Crystal record: FrCsMn2Br6 (P-6m2)

FrCsMn2Br6 was modelled from FrMnBr3 (P63/mmc; itself a constructed crystal) by replacing 50% of the Fr by Cs in an ordered pattern.

VASP relaxed the cell in PBEsol, with PBE PAW potentials (Mn_pv, Br, Cs_sv, Fr_sv), a 500 eV cutoff, Gaussian smearing of 0.02 eV. That geometry also served for the hybrid HSE06 (our DFT code) and LDA+U+SOC (VASP; U = 4.5 eV on Mn d).

Computing times, on virtual CPUs of a shared AMD EPYC server
Method | k-points | One run
PBEsol (VASP) | 4×4×4 | not given
LDA+U+SOC (VASP) | 4×4×4 | not given
MS1 (VASP) | 4×4×4 | not given
r2SCAN (our DFT code) | 4×4×4 | 1.9 min on 2 CPUs
HSE06 (our DFT code) | 2×2×2 | 56 s on 2 CPUs
Hartree-Fock (our DFT code) | 2×2×2 | 1.9 min on 2 CPUs
One run is the wall time to compute the 10-atom cell from scratch, at fixed geometry with those k-points, plus any analysis of its bands, orbitals and charges, which differs between methods.

The formation energy's elemental references include the Br2 molecule and antiferromagnetic fcc Mn. Bulk FrCsMn2Br6 was computed with parallel spins. At its relaxed geometry under PBEsol, one antiparallel start ends about 65 meV per magnetic atom lower, so the moment, gap and stability given are not the ground state's.

The crystal is hexagonal (P-6m2). Its primitive cell in extended XYZ format, in Å:
10
Lattice="7.5771 0 0 -3.7885 6.5619 0 0 0 6.4041" pbc="T T T"
Mn 0 0 6.403
Mn 0 0 3.203
Br 3.789 4.446 1.601
Br 0 2.118 4.803
Br -1.954 5.503 4.803
Br 5.745 1.058 1.601
Br 1.832 1.058 1.601
Br 1.954 5.503 4.803
Cs 0 4.375 1.601
Fr 3.789 2.187 4.803

At 0 K, PBEsol finds no imaginary vibration at the zone centre.

Property | PBEsol | HSE06 | LDA+U+SOC
Band gap (eV) | 0.87 | 3.56 | 2.58
Formation energy (eV/atom) | −1.325 | n/a | n/a
Spin moment per atom (μB) | 1.00 | 1.00 | 1.00
Volume per atom (Å³) | 31.84 | n/a | n/a

In PBEsol the valence edge is mainly Mn d and Br p; the conduction edge is mainly Mn d. Hartree-Fock typically makes a semiconductor's gap 5.9 eV too wide. Hartree-Fock in our DFT code disagrees on the band gap, giving 11.84 eV. r2SCAN in our DFT code disagrees on the formation energy, giving −1.728 eV/atom.